Relaxed surfaces of ThCa4Ge3 (P-31m)

Miller indices refer to the conventional cell with roughly a = 8.7 Å, c = 6.7 Å. A slab's termination, or an adsorbate's site, needn't be the most stable one. Unless it was free, the lattice is the bulk crystal's, which may come from another functional.

A (0001) slab (32 Ca, 24 Ge and 8 Th atoms), relaxed in r2SCAN with the first 28 atoms held:
64
Lattice="8.6181 0 0 0 14.9269 0 0 0 29.7146" pbc="T T F"
Ge 5.276 0 13.03
Ge 1.671 2.894 13.03
Ge 5.98 4.569 13.03
Ge 0.967 7.463 13.03
Ge 5.98 10.358 13.03
Ge 1.671 12.033 13.03
Ca 2.275 0 13.193
Ca 7.481 1.97 13.193
Ca 3.172 5.494 13.193
Ca 6.584 7.463 13.193
Ca 3.172 9.433 13.193
Ca 7.481 12.957 13.193
Ca 4.309 2.488 14.857
Ca 0 4.976 14.857
Ca 0 9.951 14.857
Ca 4.309 12.439 14.857
Ca 6.344 0 16.521
Ca 1.137 1.97 16.521
Ca 5.446 5.494 16.521
Ca 2.035 7.463 16.521
Ca 5.446 9.433 16.521
Ca 1.137 12.957 16.521
Ge 3.342 0 16.684
Ge 6.947 2.894 16.684
Ge 2.638 4.569 16.684
Ge 7.651 7.463 16.684
Ge 2.638 10.358 16.684
Ge 6.947 12.033 16.684
Ca 0.24 4.997 7.931
Ca 0.24 9.93 7.931
Ca 6.239 0 9.218
Ca 5.439 5.468 9.36
Ge 7.726 7.463 9.356
Ca 5.439 9.459 9.36
Ge 7.073 2.948 9.53
Ge 7.073 11.979 9.53
Ge 2.615 4.622 9.739
Ge 2.615 10.305 9.739
Ca 1.216 1.952 9.855
Ca 1.216 12.975 9.855
Ca 2.095 7.463 9.964
Ge 3.377 0 10.097
Th 4.44 2.573 11.193
Th 4.44 12.354 11.193
Th 8.563 4.947 11.373
Th 8.563 9.98 11.373
Th 4.364 2.516 18.342
Th 4.364 12.411 18.342
Th 8.487 4.89 18.522
Th 8.487 10.037 18.522
Ge 0.932 7.463 19.618
Ca 2.214 0 19.751
Ca 3.093 5.512 19.86
Ca 3.093 9.415 19.86
Ge 1.694 2.842 19.975
Ge 1.694 12.085 19.975
Ge 5.854 4.516 20.184
Ge 5.854 10.411 20.184
Ge 5.201 0 20.359
Ca 7.488 1.996 20.354
Ca 7.488 12.931 20.354
Ca 6.688 7.463 20.497
Ca 4.069 2.466 21.784
Ca 4.069 12.461 21.784

A (0001) slab (16 Ca, 12 Ge and 4 Th atoms), relaxed in r2SCAN with the first 16 atoms held:
32
Lattice="8.6181 0 0 -4.309 7.4635 0 0 0 28.0504" pbc="T T F"
Th 4.309 2.488 11.334
Th 0 4.976 11.334
Ge 5.276 0 13.03
Ge 1.671 2.894 13.03
Ge -2.638 4.569 13.03
Ca 2.275 0 13.193
Ca -1.137 1.97 13.193
Ca 3.172 5.494 13.193
Ca 4.309 2.488 14.857
Ca 0 4.976 14.857
Ca 6.344 0 16.521
Ca 1.137 1.97 16.521
Ca -3.172 5.494 16.521
Ge 3.342 0 16.684
Ge -1.671 2.894 16.684
Ge 2.638 4.569 16.684
Ca 4.309 2.488 7.873
Ca 0 4.976 7.873
Ge 3.478 0 9.448
Ge -1.739 3.012 9.448
Ge 2.57 4.451 9.448
Ca 6.472 0 9.788
Ca 1.073 1.859 9.788
Ca -3.236 5.605 9.788
Th 4.309 2.488 18.425
Th 0 4.976 18.425
Ge 5.424 0 19.715
Ge 1.597 2.766 19.715
Ge -2.712 4.698 19.715
Ca 2.433 0 20.252
Ca -1.217 2.107 20.252
Ca 3.092 5.356 20.252

A (11-22) slab (32 Ca, 24 Ge and 8 Th atoms), relaxed in r2SCAN with the first 32 atoms held:
64
Lattice="11.1326 0 0 0 14.9269 0 0 0 25.2058" pbc="T T F"
Ge 7.1 7.463 10.538
Ca 1.422 5.494 10.671
Ca 1.422 9.433 10.671
Ge 6.555 2.894 10.984
Ge 6.555 12.033 10.984
Ca 0.728 0 11.239
Ca 5.984 0 11.239
Ca 3.356 2.488 11.239
Th 8.922 4.976 11.239
Th 8.922 9.951 11.239
Ca 3.356 12.439 11.239
Ge 0.157 2.894 11.495
Ge 0.157 12.033 11.495
Ca 5.29 5.494 11.807
Ca 5.29 9.433 11.807
Ge 10.745 7.463 11.94
Ge 3.764 0 13.265
Ca 9.219 1.97 13.398
Ca 9.219 12.957 13.398
Ge 3.219 4.569 13.711
Ge 3.219 10.358 13.711
Th 5.587 2.488 13.967
Ca 0.02 4.976 13.967
Ca 2.649 7.463 13.967
Ca 8.524 7.463 13.966
Ca 0.02 9.951 13.967
Th 5.587 12.439 13.967
Ge 7.954 4.569 14.222
Ge 7.954 10.358 14.222
Ca 1.954 1.97 14.535
Ca 1.954 12.957 14.535
Ge 7.409 0 14.668
Ge 11.115 0 8.232
Ca 4.784 1.907 8.151
Ca 4.784 13.02 8.151
Ge 9.704 4.548 8.37
Ge 9.704 10.379 8.37
Th 0.943 2.835 8.53
Th 0.943 12.092 8.53
Ca 6.666 5.008 8.608
Ca 3.93 7.463 8.627
Ca 9.797 7.463 8.611
Ca 6.666 9.919 8.608
Ge 2.566 0 8.83
Ge 3.544 4.524 8.79
Ge 3.544 10.403 8.79
Ca 8.826 1.856 9.277
Ca 8.826 13.071 9.277
Ca 5.683 5.607 15.929
Ca 5.683 9.32 15.929
Ge 10.965 2.94 16.415
Ge 0.81 7.463 16.376
Ge 10.965 11.987 16.415
Ca 4.712 0 16.595
Ca 10.579 0 16.579
Ca 7.843 2.455 16.598
Ca 7.843 12.472 16.598
Th 2.434 4.628 16.676
Th 2.434 10.299 16.676
Ge 4.805 2.916 16.836
Ge 4.805 12.011 16.836
Ge 3.394 7.463 16.974
Ca 9.725 5.556 17.055
Ca 9.725 9.37 17.055

A (10-11) slab (24 Ca, 18 Ge and 6 Th atoms), relaxed in r2SCAN with the first 22 atoms held:
48
Lattice="8.6181 0 0 4.309 10.2649 0 0 0 30.9913" pbc="T T F"
Ca 4.309 5.449 12.08
Ge 5.98 2.681 12.18
Ca 3.172 2.121 12.933
Ca 9.755 6.968 12.934
Ge 6.947 6.407 13.687
Ca 8.618 3.64 13.788
Ge 0.967 0.576 14.167
Ca 6.584 0.688 14.286
Th 4.309 7.868 14.642
Ge 2.638 5.19 14.837
Ca 5.446 4.406 15.353
Ca 7.481 9.521 15.638
Ge 10.289 8.737 16.154
Th 8.618 6.059 16.35
Ca 2.035 2.973 16.706
Ge 7.651 3.085 16.824
Ca 8.618 0.022 17.204
Ge 5.98 7.519 17.304
Ca 5.446 1.541 18.058
Ca 3.172 6.959 18.057
Ge 2.638 0.981 18.811
Ca 8.618 8.478 18.912
Ca 9.648 2.589 8.247
Ge 7.098 1.298 8.607
Ca 4.865 8.941 8.659
Ge 5.224 5.85 9.048
Ca 11.042 6.32 9.399
Th 4.752 2.922 9.489
Ge 2.632 0.595 9.851
Ca 9.702 9.881 10.276
Ca 7.516 4.919 10.619
Ge 1.68 3.966 10.942
Th 8.518 1.144 11.221
Ge 11.964 8.441 11.631
Ca 6.39 8.55 11.734
Ca 6.537 5.377 19.258
Ge 9.581 5.486 19.36
Th 8.718 2.518 19.771
Ge 11.247 9.96 20.049
Ca 5.411 9.007 20.372
Ca 3.225 4.046 20.716
Ge 5.986 3.066 21.14
Th 3.866 0.74 21.502
Ca 10.503 7.607 21.592
Ge 7.703 8.077 21.943
Ca 8.062 4.986 22.333
Ge 1.52 2.364 22.384
Ca 7.588 1.072 22.744
